Relaxed point defects in CsZn3CdGa3Al2Te3Se9 (P1)

Each is one defect in a periodic cell, named by the atoms that it adds and removes. Nearby atoms may have rearranged, and its site needn't be the most stable one. Unless it was free, the lattice is the bulk crystal's, which may come from another functional.

One Se vacancy (Al6Cd3Cs3Ga9Se26Te9Zn9, charge +2), relaxed in r2SCAN+rVV10:
65
Lattice="-5.3335 4.8033 7.7774 -6.2726 3.6763 -7.8672 -8.8351 -12.2209 7.871" pbc="T T T"
Se -8.686 2.058 -5.26
Al -7.127 0.472 -4.442
Se -6.334 1.697 -2.475
Zn -9.534 5.503 -2.402
Se -9.727 3.239 -1.763
Ga -4.517 0.362 -1.569
Te -10.519 -3.157 -1.373
Te -5.675 -1.649 -0.519
Ga -8.807 -4.674 -0.236
Ga -11.557 3.733 -0.241
Cs -0.072 0.045 -0.032
Cs -8.984 -0.021 0.079
Cd -12.503 -3.057 0.499
Te -12.425 1.435 0.584
Te -3.466 1.541 0.596
Se -7.358 3.041 1.187
Se -13.591 -5.459 1.255
Se -10.624 4.967 1.748
Se -7.937 -3.515 1.812
Ga -5.505 1.943 2.273
Ga -14.36 2.002 2.327
Ga -11.654 -6.491 2.396
Se -11.425 -1.776 2.517
Al -14.917 -4.156 2.657
Se -12.432 -8.74 2.819
Se -15.087 -0.219 2.879
Se -6.216 -0.235 2.898
Al -8.978 3.552 2.911
Al -6.251 -4.898 2.968
Al -9.775 -3.22 3.399
Se -7.113 -7.053 3.466
Se -9.814 1.414 3.467
Zn -4.423 -1.413 4.061
Zn -13.259 -1.28 4.099
Se -4.557 3.275 4.074
Se -10.709 -5.289 4.226
Se -13.383 3.223 4.17
Zn -16.877 0.229 4.466
Zn -7.972 0.191 4.55
Se -7.992 4.85 4.691
Zn -13.738 -8.71 4.78
Se -14.186 -3.587 4.777
Se -5.302 -3.637 4.782
Zn -8.86 -6.751 5.112
Zn -11.547 1.789 5.119
Se -9.009 -1.957 5.314
Se -17.939 -1.921 5.26
Se -9.645 -8.912 6.044
Se -12.284 -0.366 6.103
Ga -16.157 -3.199 6.181
Ga -7.205 -3.248 6.228
Te -13.207 -6.831 6.435
Te -6.946 1.628 6.49
Te -17.161 -5.337 7.202
Te -8.346 -5.344 7.228
Ga -11.462 -8.4 7.496
Cs -11.576 -3.579 7.864
Cd -15.154 -6.873 8.411
Te -15.074 -2.186 8.373
Cd -8.894 1.806 8.452
Se -9.912 -0.562 9.074
Se -10.669 -7.106 9.56
Se -14.057 -5.417 10.292
Al -12.448 -6.852 11.237
Zn -15.965 -5.138 11.824

One Se vacancy (Al6Cd3Cs3Ga9Se26Te9Zn9, charge -2), relaxed in r2SCAN+rVV10:
65
Lattice="-5.3335 4.8033 7.7774 -6.2726 3.6763 -7.8672 -8.8351 -12.2209 7.871" pbc="T T T"
Al -7.162 0.526 -4.438
Zn -8.844 5.514 -2.879
Se -6.354 1.866 -2.603
Se -9.683 3.356 -1.841
Ga -4.602 0.535 -1.639
Te -10.87 -3.447 -0.95
Te -5.716 -1.549 -0.595
Ga -11.498 3.851 -0.328
Cs -15.042 -8.275 0.105
Cs -9.115 -0.145 0.075
Te -12.423 1.567 0.543
Te -3.528 1.592 0.539
Cd -12.872 -4.238 1.159
Se -7.355 3.087 1.207
Se -7.943 -3.58 1.816
Se -10.643 5.001 1.757
Ga -11.585 -6.351 2.124
Ga -14.366 2.024 2.327
Ga -5.477 2.016 2.307
Se -11.504 -2.033 2.434
Se -2.495 -1.662 2.535
Al -15.072 -4.644 2.597
Se -12.372 -8.644 2.853
Se -15.078 -0.164 2.928
Se -6.212 -0.189 2.885
Al -8.978 3.601 2.917
Al -6.268 -4.918 2.988
Se -15.93 -6.864 3.298
Al -9.793 -3.296 3.443
Se -7.052 -7.079 3.536
Se -9.82 1.45 3.469
Zn -13.256 -1.435 4.041
Zn -10.69 -9.794 4.136
Zn -4.431 -1.389 4.079
Se -4.509 3.22 4.15
Se -13.439 3.273 4.182
Se -10.566 -5.368 4.289
Zn -14.142 -8.162 4.401
Zn -16.822 0.225 4.59
Zn -7.942 0.243 4.553
Se -14.264 -3.616 4.662
Se -8.035 4.914 4.701
Se -5.287 -3.626 4.773
Zn -11.608 1.808 5.087
Zn -8.747 -6.664 5.278
Se -17.893 -1.978 5.306
Se -8.95 -1.922 5.273
Se -12.319 -0.331 6.014
Se -9.664 -8.84 6.156
Ga -16.044 -3.264 6.221
Ga -7.216 -3.298 6.248
Te -13.262 -6.783 6.458
Te -6.95 1.744 6.48
Te -17.264 -5.358 7.165
Te -7.991 -5.422 7.401
Ga -14.172 -0.032 7.538
Ga -11.515 -8.266 7.577
Cs -11.3 -3.708 7.721
Cd -15.202 -6.74 8.433
Te -14.738 -2.442 8.356
Cd -8.979 1.798 8.367
Se -9.939 -0.563 9.065
Se -10.748 -7.036 9.594
Se -14.11 -5.427 10.422
Al -12.472 -6.887 11.269

One Se vacancy (Al6Cd3Cs3Ga9Se26Te9Zn9, charge +1, atomic moments summing to 0.5 μB), loosely relaxed in r2SCAN+rVV10:
65
Lattice="-5.3335 4.8033 7.7774 -6.2726 3.6763 -7.8672 -8.8351 -12.2209 7.871" pbc="T T T"
Se -8.69 2.043 -5.27
Al -7.13 0.462 -4.439
Se -6.354 1.687 -2.474
Zn -9.534 5.521 -2.41
Se -9.731 3.247 -1.774
Ga -4.532 0.368 -1.552
Te -10.517 -3.184 -1.342
Te -5.677 -1.661 -0.516
Ga -8.8 -4.712 -0.222
Ga -11.556 3.726 -0.239
Cs -8.997 -0.037 0.104
Cd -12.515 -3.131 0.54
Te -12.409 1.425 0.586
Te -3.491 1.568 0.588
Se -7.372 3.045 1.189
Se -13.617 -5.524 1.281
Se -7.926 -3.541 1.828
Se -10.627 4.956 1.753
Ga -14.357 1.96 2.34
Ga -5.509 1.955 2.274
Ga -11.704 -6.481 2.375
Al -14.668 -3.638 2.457
Se -11.382 -1.769 2.527
Se -12.425 -8.761 2.824
Se -15.051 -0.263 2.905
Se -6.221 -0.228 2.896
Al -8.975 3.553 2.925
Al -6.241 -4.924 2.97
Al -9.768 -3.235 3.41
Se -7.098 -7.074 3.471
Se -9.818 1.418 3.483
Zn -4.425 -1.411 4.051
Se -4.573 3.284 4.073
Se -10.708 -5.303 4.218
Zn -13.239 -1.391 4.156
Se -13.386 3.216 4.167
Zn -16.86 0.205 4.477
Zn -7.967 0.196 4.555
Se -8.006 4.846 4.713
Zn -13.765 -8.713 4.753
Se -14.18 -3.64 4.814
Se -5.282 -3.64 4.77
Zn -8.868 -6.756 5.102
Zn -11.566 1.771 5.127
Se -17.935 -1.935 5.243
Se -8.992 -1.95 5.313
Se -9.676 -8.893 6.062
Se -12.263 -0.375 6.12
Ga -16.124 -3.202 6.157
Ga -7.188 -3.241 6.214
Te -13.272 -6.835 6.401
Te -6.944 1.632 6.5
Te -17.205 -5.31 7.211
Te -8.303 -5.332 7.191
Ga -11.494 -8.335 7.521
Cs -8.914 -12.117 7.842
Cs -11.577 -3.632 7.847
Cd -15.191 -6.845 8.403
Te -15.085 -2.202 8.387
Cd -8.906 1.775 8.453
Se -9.905 -0.6 9.075
Se -10.724 -7.073 9.52
Se -14.093 -5.425 10.308
Al -12.437 -6.853 11.194
Zn -15.975 -5.131 11.848

One Se vacancy (Al6Cd3Cs3Ga9Se26Te9Zn9, charge -1, atomic moments summing to 0.6 μB), relaxed in r2SCAN+rVV10:
65
Lattice="-5.3335 4.8033 7.7774 -6.2726 3.6763 -7.8672 -8.8351 -12.2209 7.871" pbc="T T T"
Al -7.162 0.518 -4.438
Zn -8.859 5.501 -2.888
Se -6.342 1.861 -2.603
Se -9.679 3.348 -1.847
Ga -4.582 0.532 -1.651
Te -10.874 -3.376 -0.987
Te -5.696 -1.543 -0.596
Ga -11.496 3.842 -0.337
Ga -8.844 -4.751 -0.234
Cs -15.085 -8.351 0.058
Cs -9.084 -0.096 0.057
Te -3.517 1.568 0.542
Te -12.408 1.543 0.551
Cd -12.835 -4.065 1.131
Se -7.352 3.073 1.206
Se -7.936 -3.548 1.826
Se -10.648 4.986 1.752
Ga -11.652 -6.312 2.219
Ga -14.364 2.029 2.325
Ga -5.48 1.996 2.306
Se -11.489 -1.962 2.457
Se -2.497 -1.669 2.542
Al -15.033 -4.694 2.718
Se -12.375 -8.596 2.826
Se -15.083 -0.163 2.931
Se -6.22 -0.207 2.887
Al -8.983 3.583 2.91
Al -6.262 -4.913 2.986
Se -15.895 -6.892 3.307
Al -9.779 -3.251 3.446
Se -7.067 -7.075 3.514
Se -9.816 1.43 3.478
Zn -13.261 -1.391 4.063
Zn -4.437 -1.398 4.08
Se -4.497 3.221 4.135
Se -13.439 3.264 4.185
Se -10.605 -5.33 4.265
Zn -14.124 -8.191 4.44
Zn -16.842 0.221 4.578
Zn -7.945 0.213 4.564
Se -14.218 -3.601 4.721
Se -8.025 4.924 4.669
Se -5.281 -3.65 4.788
Zn -11.596 1.82 5.093
Zn -8.789 -6.719 5.213
Se -17.899 -1.983 5.279
Se -8.946 -1.963 5.327
Se -12.326 -0.318 6.047
Se -9.65 -8.882 6.116
Ga -16.077 -3.264 6.214
Ga -7.186 -3.339 6.276
Te -13.211 -6.805 6.471
Te -6.953 1.727 6.467
Te -17.243 -5.373 7.155
Te -8.123 -5.462 7.373
Ga -11.476 -8.313 7.577
Cs -11.418 -3.679 7.801
Cd -15.188 -6.775 8.409
Te -14.897 -2.318 8.385
Cd -8.969 1.802 8.366
Se -9.938 -0.562 9.064
Se -10.659 -7.093 9.6
Se -14.067 -5.429 10.361
Al -12.444 -6.903 11.236
Zn -15.994 -5.013 11.853

One Te vacancy (Al6Cd3Cs3Ga9Se27Te8Zn9, charge +2), relaxed in r2SCAN+rVV10:
65
Lattice="-5.3335 4.8033 7.7774 -6.2726 3.6763 -7.8672 -8.8351 -12.2209 7.871" pbc="T T T"
Cs -6.243 3.651 -7.78
Al -7.139 0.485 -4.441
Zn -9.178 5.201 -3.121
Se -6.364 1.76 -2.524
Se -9.67 3.341 -1.724
Ga -4.584 0.441 -1.592
Te -10.53 -3.204 -1.317
Te -5.716 -1.609 -0.548
Ga -11.56 3.83 -0.277
Ga -8.749 -4.669 -0.223
Cs -8.995 0.01 0.028
Cd -12.538 -3.051 0.573
Te -12.41 1.502 0.552
Te -3.51 1.544 0.589
Se -13.552 -5.414 1.234
Se -7.354 3.028 1.251
Se -10.616 5.008 1.74
Se -7.918 -3.521 1.83
Ga -14.35 2.007 2.314
Ga -11.717 -6.497 2.368
Ga -5.481 1.927 2.364
Se -11.375 -1.724 2.499
Se -2.481 -1.688 2.572
Se -12.418 -8.743 2.826
Al -15.203 -4.876 2.894
Se -6.197 -0.258 2.938
Se -15.106 -0.214 2.855
Al -6.235 -4.905 2.983
Al -9.002 3.592 2.95
Al -9.784 -3.224 3.398
Se -7.129 -7.054 3.491
Se -15.978 -7.019 3.537
Se -9.819 1.436 3.459
Zn -13.253 -1.296 4.015
Zn -4.388 -1.424 4.122
Se -10.707 -5.309 4.193
Se -13.384 3.222 4.159
Se -4.515 3.254 4.224
Zn -14.145 -8.384 4.53
Zn -7.984 0.199 4.549
Zn -16.868 0.268 4.463
Se -14.163 -3.62 4.7
Se -8.014 4.87 4.729
Se -5.29 -3.644 4.804
Zn -11.557 1.784 5.115
Zn -8.872 -6.746 5.159
Se -17.971 -1.964 5.321
Se -9 -1.96 5.302
Ga -15.868 -2.678 5.992
Se -9.669 -8.899 6.091
Se -12.291 -0.399 6.062
Ga -7.204 -3.245 6.237
Te -13.217 -6.806 6.434
Te -6.992 1.677 6.47
Te -8.334 -5.327 7.251
Ga -11.484 -8.37 7.56
Cs -11.567 -3.61 7.852
Te -15.046 -2.25 8.385
Cd -8.965 1.779 8.404
Cd -14.846 -7.08 8.595
Se -9.933 -0.591 9.069
Se -10.589 -7.167 9.62
Se -14.04 -5.435 10.398
Al -12.388 -6.922 11.231
Zn -16.034 -5.109 11.901

One Te vacancy (Al6Cd3Cs3Ga9Se27Te8Zn9, charge -2), loosely relaxed in r2SCAN+rVV10:
65
Lattice="-5.3335 4.8033 7.7774 -6.2726 3.6763 -7.8672 -8.8351 -12.2209 7.871" pbc="T T T"
Al -7.133 0.47 -4.4
Zn -8.814 5.533 -2.742
Se -6.241 1.835 -2.615
Se -9.656 3.373 -1.766
Ga -4.547 0.43 -1.653
Te -10.539 -3.515 -1.202
Te -5.706 -1.61 -0.57
Ga -11.489 3.865 -0.286
Cs -15.05 -8.392 0.008
Cs -9.051 -0.139 0.129
Te -3.49 1.487 0.545
Cd -12.583 -2.966 0.555
Te -12.424 1.574 0.581
Se -13.426 -5.393 1.18
Se -7.344 3.026 1.237
Se -10.617 5.014 1.771
Se -8.008 -3.586 1.853
Ga -11.184 -6.247 2.068
Ga -5.443 1.967 2.331
Ga -14.406 2.019 2.368
Se -11.371 -1.692 2.528
Se -2.498 -1.734 2.601
Se -12.163 -8.492 2.75
Al -15.067 -4.963 2.84
Se -15.125 -0.19 2.871
Se -6.204 -0.218 2.949
Al -8.975 3.582 2.942
Al -6.353 -4.817 3.017
Se -15.939 -7.096 3.429
Al -9.719 -3.156 3.448
Se -7.165 -7.007 3.498
Se -9.861 1.479 3.574
Zn -13.281 -1.38 4.072
Se -4.437 3.213 4.129
Se -10.725 -5.184 4.248
Zn -4.411 -1.403 4.158
Se -13.4 3.216 4.215
Zn -13.952 -8.232 4.375
Zn -16.961 0.212 4.475
Se -14.131 -3.679 4.594
Zn -7.969 0.264 4.581
Se -7.969 4.93 4.659
Se -5.313 -3.638 4.879
Zn -8.913 -6.632 5.145
Se -17.877 -2.015 5.158
Zn -11.727 1.56 5.271
Se -9.023 -1.836 5.386
Se -9.595 -8.87 6.047
Ga -15.838 -2.987 6.178
Se -12.613 -0.508 6.197
Ga -7.247 -3.175 6.273
Te -13.156 -6.889 6.483
Te -6.944 1.745 6.506
Te -17.061 -5.166 7.153
Te -8.415 -5.231 7.289
Ga -11.413 -8.417 7.544
Ga -15.207 -1.03 7.631
Cs -11.798 -3.541 7.828
Cd -15.208 -6.832 8.352
Cd -8.972 1.765 8.405
Se -9.982 -0.556 9.134
Se -10.532 -7.267 9.581
Se -14.002 -5.469 10.256
Al -12.372 -6.938 11.153
Zn -15.914 -5.01 11.784

One Te vacancy (Al6Cd3Cs3Ga9Se27Te8Zn9, charge +1, atomic moments summing to 0.6 μB), relaxed in r2SCAN+rVV10:
65
Lattice="-5.3335 4.8033 7.7774 -6.2726 3.6763 -7.8672 -8.8351 -12.2209 7.871" pbc="T T T"
Al -7.132 0.471 -4.427
Zn -9.161 5.206 -3.158
Se -6.367 1.752 -2.517
Se -9.661 3.361 -1.726
Ga -4.581 0.428 -1.604
Te -10.516 -3.216 -1.304
Te -5.717 -1.614 -0.541
Ga -11.551 3.829 -0.273
Ga -8.789 -4.755 -0.168
Cs -9.009 -0.041 0.036
Cd -12.52 -3.052 0.584
Te -12.41 1.509 0.565
Te -3.505 1.526 0.563
Se -13.533 -5.414 1.229
Se -7.373 2.988 1.253
Se -10.612 5.001 1.748
Se -7.912 -3.513 1.847
Ga -5.467 1.912 2.348
Ga -14.366 1.984 2.334
Ga -11.67 -6.481 2.36
Se -11.349 -1.712 2.506
Se -2.478 -1.707 2.582
Se -12.419 -8.728 2.841
Al -15.181 -4.866 2.896
Se -15.113 -0.227 2.863
Al -6.247 -4.901 3.002
Se -6.187 -0.266 2.96
Al -9.003 3.577 2.962
Al -9.77 -3.213 3.419
Se -15.981 -7.039 3.475
Se -7.119 -7.048 3.506
Se -9.818 1.426 3.487
Zn -13.268 -1.407 4.023
Zn -4.378 -1.442 4.144
Se -10.725 -5.272 4.224
Se -13.385 3.213 4.165
Se -4.522 3.239 4.194
Zn -14.166 -8.384 4.506
Zn -16.91 0.2 4.505
Zn -7.972 0.198 4.575
Se -14.164 -3.687 4.688
Se -8.006 4.877 4.718
Se -5.279 -3.657 4.832
Zn -8.886 -6.716 5.142
Zn -11.578 1.748 5.14
Se -18.048 -1.997 5.305
Se -8.997 -1.948 5.339
Ga -15.675 -2.1 5.777
Se -9.683 -8.873 6.087
Se -12.314 -0.413 6.068
Ga -7.204 -3.25 6.255
Te -13.248 -6.825 6.424
Te -6.979 1.689 6.488
Te -8.338 -5.328 7.266
Ga -11.498 -8.358 7.559
Cs -20.337 -3.734 7.81
Cs -11.598 -3.617 7.855
Te -15.091 -2.28 8.405
Cd -8.969 1.767 8.413
Cd -14.892 -7.106 8.564
Se -9.938 -0.594 9.089
Se -10.598 -7.171 9.608
Se -14.072 -5.459 10.348
Al -12.393 -6.903 11.232
Zn -16.017 -5.089 11.885

One Te vacancy (Al6Cd3Cs3Ga9Se27Te8Zn9, charge -1, atomic moments summing to 0.6 μB), loosely relaxed in r2SCAN+rVV10:
65
Lattice="-5.3335 4.8033 7.7774 -6.2726 3.6763 -7.8672 -8.8351 -12.2209 7.871" pbc="T T T"
Al -7.133 0.48 -4.417
Zn -8.81 5.563 -2.714
Se -6.271 1.819 -2.593
Se -9.653 3.39 -1.767
Ga -4.561 0.447 -1.612
Te -10.549 -3.357 -1.251
Te -5.724 -1.607 -0.548
Ga -11.502 3.859 -0.299
Cs -15.072 -8.445 0.035
Cs -9.037 -0.046 0.092
Cd -12.615 -2.976 0.528
Te -12.447 1.553 0.533
Te -3.492 1.502 0.584
Se -13.46 -5.395 1.184
Se -7.321 3.063 1.267
Se -8.116 -3.789 1.691
Se -10.621 5.008 1.759
Ga -11.34 -6.364 2.092
Ga -14.399 2.016 2.336
Ga -5.433 1.992 2.365
Se -11.382 -1.705 2.482
Se -2.497 -1.719 2.591
Se -12.228 -8.59 2.779
Se -15.116 -0.197 2.849
Al -15.068 -4.945 2.905
Al -6.364 -4.892 2.946
Se -6.205 -0.2 2.945
Al -8.983 3.59 2.951
Al -9.773 -3.221 3.365
Se -15.937 -7.08 3.464
Se -7.159 -7.058 3.502
Se -9.887 1.479 3.55
Zn -13.287 -1.39 4.021
Zn -4.407 -1.375 4.143
Se -10.728 -5.262 4.189
Se -13.418 3.226 4.187
Se -4.431 3.236 4.182
Zn -13.996 -8.256 4.433
Zn -16.907 0.232 4.481
Zn -7.996 0.259 4.548
Se -14.105 -3.654 4.672
Se -7.99 4.915 4.695
Se -5.371 -3.628 4.77
Zn -8.908 -6.683 5.148
Zn -11.728 1.64 5.241
Se -17.814 -1.966 5.254
Se -9.034 -1.891 5.27
Se -9.596 -8.889 6.083
Ga -7.265 -3.198 6.221
Se -12.573 -0.512 6.155
Ga -15.821 -2.97 6.277
Te -13.133 -6.894 6.506
Te -6.973 1.715 6.489
Te -17.034 -5.14 7.214
Te -8.441 -5.238 7.261
Ga -14.8 -0.713 7.546
Ga -11.4 -8.413 7.595
Cs -11.788 -3.57 7.862
Cd -15.154 -6.808 8.409
Cd -8.976 1.764 8.409
Se -9.981 -0.585 9.078
Se -10.508 -7.243 9.634
Se -13.973 -5.467 10.343
Al -12.326 -6.923 11.237
Zn -15.924 -5.04 11.834

One Te vacancy (Al6Cd3Cs3Ga9Se27Te8Zn9, charge -3, atomic moments summing to 0.6 μB), loosely relaxed in r2SCAN+rVV10:
65
Lattice="-5.3335 4.8033 7.7774 -6.2726 3.6763 -7.8672 -8.8351 -12.2209 7.871" pbc="T T T"
Al -7.14 0.462 -4.415
Zn -8.826 5.538 -2.739
Se -6.284 1.805 -2.598
Se -9.673 3.358 -1.785
Ga -4.552 0.438 -1.654
Te -10.424 -3.66 -1.139
Te -5.704 -1.612 -0.612
Ga -11.486 3.855 -0.282
Cs -15.049 -8.395 0.01
Cs -9.04 -0.174 0.066
Cd -12.528 -3.042 0.506
Te -3.502 1.518 0.533
Te -12.431 1.572 0.584
Se -13.524 -5.387 1.201
Se -7.309 3.039 1.211
Se -10.609 5.015 1.767
Se -7.922 -3.466 1.948
Ga -11.243 -6.3 2.057
Ga -5.436 1.97 2.337
Ga -14.424 1.992 2.372
Se -11.355 -1.726 2.486
Se -2.495 -1.734 2.574
Se -12.26 -8.558 2.783
Al -15.116 -4.921 2.862
Se -15.158 -0.202 2.862
Se -6.198 -0.222 2.912
Al -8.935 3.598 2.912
Al -6.343 -4.821 3.047
Se -15.982 -7.083 3.422
Se -7.149 -7.008 3.538
Al -9.716 -3.16 3.468
Se -9.787 1.482 3.488
Zn -13.271 -1.382 4.03
Zn -4.42 -1.411 4.129
Se -4.451 3.234 4.119
Se -13.386 3.21 4.191
Se -10.755 -5.163 4.274
Zn -14.02 -8.247 4.381
Se -14.208 -3.637 4.612
Zn -16.946 0.201 4.55
Zn -7.947 0.241 4.564
Se -7.969 4.938 4.658
Se -5.256 -3.652 4.9
Zn -8.95 -6.6 5.134
Se -17.924 -2.009 5.181
Zn -11.63 1.586 5.153
Se -8.997 -1.832 5.415
Se -12.441 -0.443 6.044
Se -9.619 -8.843 6.055
Ga -7.222 -3.194 6.259
Ga -15.878 -2.946 6.309
Te -13.195 -6.881 6.468
Te -6.937 1.733 6.503
Te -17.148 -5.194 7.165
Te -8.38 -5.245 7.3
Ga -11.434 -8.372 7.548
Cs -11.813 -3.502 7.797
Ga -14.958 -1.173 7.837
Cd -15.232 -6.794 8.348
Cd -8.988 1.75 8.388
Se -9.986 -0.558 9.142
Se -10.584 -7.231 9.583
Se -14.048 -5.438 10.259
Al -12.403 -6.89 11.167
Zn -15.948 -4.974 11.798

One Cd vacancy (Al6Cd2Cs3Ga9Se27Te9Zn9, charge -2), loosely relaxed in r2SCAN+rVV10:
65
Lattice="-5.3335 4.8033 7.7774 -6.2726 3.6763 -7.8672 -8.8351 -12.2209 7.871" pbc="T T T"
Al -7.165 0.459 -4.42
Zn -8.93 5.447 -2.747
Se -6.355 1.766 -2.545
Se -9.713 3.298 -1.788
Ga -4.571 0.453 -1.617
Te -10.874 -3.262 -1.014
Te -5.704 -1.616 -0.591
Ga -8.906 -4.645 -0.313
Ga -11.541 3.805 -0.3
Cs -15.087 -8.341 0.088
Cs -9.074 -0.099 0.063
Te -12.443 1.512 0.54
Te -3.507 1.534 0.561
Se -13.446 -5.238 1.228
Se -7.329 3.078 1.219
Se -7.943 -3.536 1.804
Se -10.653 4.981 1.762
Ga -11.689 -6.41 2.309
Ga -14.376 1.974 2.326
Ga -5.459 2.002 2.335
Se -11.451 -1.832 2.386
Se -2.493 -1.715 2.566
Se -12.39 -8.668 2.902
Al -15.065 -4.931 2.901
Se -15.12 -0.204 2.91
Se -6.212 -0.195 2.89
Al -8.972 3.589 2.915
Al -6.29 -4.904 2.971
Al -9.839 -3.171 3.35
Se -15.998 -7.056 3.486
Se -7.085 -7.068 3.486
Se -9.808 1.447 3.461
Zn -13.222 -1.424 3.952
Zn -4.446 -1.406 4.09
Se -10.657 -5.282 4.198
Se -13.44 3.213 4.187
Se -4.48 3.227 4.161
Zn -14.148 -8.294 4.533
Zn -7.965 0.207 4.553
Zn -16.798 0.327 4.607
Se -14.205 -3.639 4.742
Se -8.011 4.9 4.69
Se -5.328 -3.62 4.771
Zn -11.604 1.741 5.085
Zn -8.801 -6.64 5.188
Se -17.876 -1.966 5.248
Se -8.986 -1.937 5.283
Se -12.37 -0.381 6.024
Se -9.617 -8.86 6.081
Ga -7.274 -3.331 6.242
Ga -16.082 -3.244 6.205
Te -13.172 -6.858 6.505
Te -6.951 1.718 6.472
Te -17.239 -5.343 7.213
Te -8.104 -5.443 7.342
Ga -11.412 -8.365 7.587
Cs -11.453 -3.673 7.802
Cd -15.173 -6.767 8.414
Te -15.005 -2.225 8.391
Cd -8.959 1.761 8.379
Se -9.941 -0.584 9.072
Se -10.546 -7.227 9.641
Se -14.023 -5.456 10.362
Al -12.375 -6.919 11.234
Zn -15.959 -5.043 11.875

One Cd vacancy (Al6Cd2Cs3Ga9Se27Te9Zn9, charge -1, atomic moments summing to 0.6 μB), relaxed in r2SCAN+rVV10:
65
Lattice="-5.3335 4.8033 7.7774 -6.2726 3.6763 -7.8672 -8.8351 -12.2209 7.871" pbc="T T T"
Al -7.173 0.478 -4.42
Zn -8.92 5.458 -2.748
Se -6.364 1.772 -2.538
Se -9.706 3.305 -1.785
Ga -4.581 0.453 -1.613
Te -10.837 -3.108 -1.224
Te -5.724 -1.61 -0.582
Ga -11.53 3.819 -0.296
Ga -8.991 -4.639 -0.233
Cs -15.092 -8.343 0.095
Cs -9.024 -0.014 0.112
Te -12.429 1.521 0.553
Te -3.522 1.525 0.573
Se -7.34 3.089 1.238
Se -13.392 -5.249 1.252
Se -7.983 -3.505 1.803
Se -10.652 4.968 1.779
Ga -14.395 1.994 2.302
Ga -5.472 2.007 2.344
Ga -11.694 -6.455 2.386
Se -11.431 -1.849 2.398
Se -2.489 -1.694 2.553
Se -15.133 -0.207 2.841
Se -12.393 -8.704 2.921
Al -15.055 -4.919 2.893
Al -6.298 -4.894 2.927
Se -6.231 -0.191 2.91
Al -8.979 3.575 2.944
Se -7.13 -7.054 3.436
Al -9.842 -3.185 3.398
Se -15.994 -7.037 3.475
Se -9.824 1.428 3.494
Zn -13.251 -1.427 3.929
Zn -4.425 -1.361 4.075
Se -13.457 3.219 4.167
Se -4.469 3.24 4.159
Se -10.643 -5.294 4.27
Zn -14.164 -8.292 4.535
Zn -16.884 0.262 4.49
Zn -7.978 0.189 4.591
Se -14.206 -3.627 4.742
Se -5.311 -3.603 4.71
Se -8.011 4.891 4.711
Zn -11.629 1.758 5.096
Zn -8.817 -6.7 5.192
Se -17.881 -1.952 5.248
Se -8.983 -2.002 5.354
Se -12.493 -0.338 6.024
Se -9.621 -8.882 6.106
Ga -16.092 -3.253 6.201
Ga -7.182 -3.334 6.243
Te -13.188 -6.864 6.51
Te -6.952 1.713 6.479
Te -17.249 -5.332 7.224
Te -7.738 -5.623 7.31
Ga -11.437 -8.381 7.594
Cs -11.401 -3.719 7.79
Cd -15.185 -6.766 8.42
Te -15.043 -2.205 8.403
Cd -8.966 1.784 8.375
Se -9.958 -0.577 9.029
Se -10.536 -7.217 9.624
Se -14.02 -5.441 10.356
Al -12.374 -6.911 11.216
Zn -15.945 -5.068 11.889

One Zn vacancy (Al6Cd3Cs3Ga9Se27Te9Zn8, charge -2), loosely relaxed in r2SCAN+rVV10:
65
Lattice="-5.3335 4.8033 7.7774 -6.2726 3.6763 -7.8672 -8.8351 -12.2209 7.871" pbc="T T T"
Al -7.139 0.464 -4.373
Zn -8.869 5.553 -2.799
Se -6.397 1.753 -2.564
Se -9.688 3.363 -1.808
Ga -4.641 0.506 -1.626
Te -10.52 -3.13 -1.327
Te -5.677 -1.651 -0.588
Ga -8.81 -4.702 -0.255
Ga -11.492 3.826 -0.305
Cs -8.901 0.144 -0.07
Cs -15.149 -8.475 0.269
Te -12.396 1.494 0.526
Cd -12.525 -3.08 0.584
Te -3.505 1.54 0.559
Se -7.286 3.166 1.239
Se -13.514 -5.399 1.289
Se -7.918 -3.521 1.802
Se -10.646 4.963 1.763
Ga -14.364 1.94 2.286
Ga -5.421 2.053 2.318
Ga -11.72 -6.591 2.429
Se -11.381 -1.726 2.522
Se -2.507 -1.761 2.562
Se -15.111 -0.253 2.86
Se -6.19 -0.162 2.874
Al -8.925 3.634 2.932
Se -12.456 -8.705 2.998
Al -15.235 -4.969 2.955
Al -6.254 -4.921 2.962
Al -9.77 -3.227 3.388
Se -9.776 1.465 3.439
Se -15.965 -7.071 3.529
Se -7.093 -7.055 3.534
Zn -13.328 -1.439 4.062
Zn -4.406 -1.329 4.078
Se -13.392 3.151 4.113
Se -10.681 -5.275 4.209
Se -4.513 3.278 4.187
Zn -16.849 0.188 4.523
Zn -7.93 0.242 4.522
Se -14.227 -3.648 4.741
Se -5.301 -3.607 4.741
Se -8.021 4.907 4.741
Zn -11.55 1.746 5.085
Zn -8.9 -6.769 5.161
Se -17.892 -1.946 5.291
Se -8.967 -1.929 5.276
Se -12.319 -0.408 6.038
Se -9.62 -8.903 6.132
Ga -16.108 -3.271 6.219
Ga -7.191 -3.244 6.212
Te -13.258 -7.021 6.32
Te -6.963 1.683 6.489
Te -8.317 -5.311 7.246
Te -17.253 -5.321 7.263
Ga -11.507 -8.309 7.544
Cs -11.696 -3.805 7.818
Cd -15.048 -6.705 8.322
Te -15.065 -2.168 8.395
Cd -8.971 1.719 8.395
Se -9.963 -0.661 9.04
Se -10.579 -7.19 9.651
Se -14.033 -5.418 10.38
Al -12.408 -6.891 11.234
Zn -15.999 -5.022 11.867
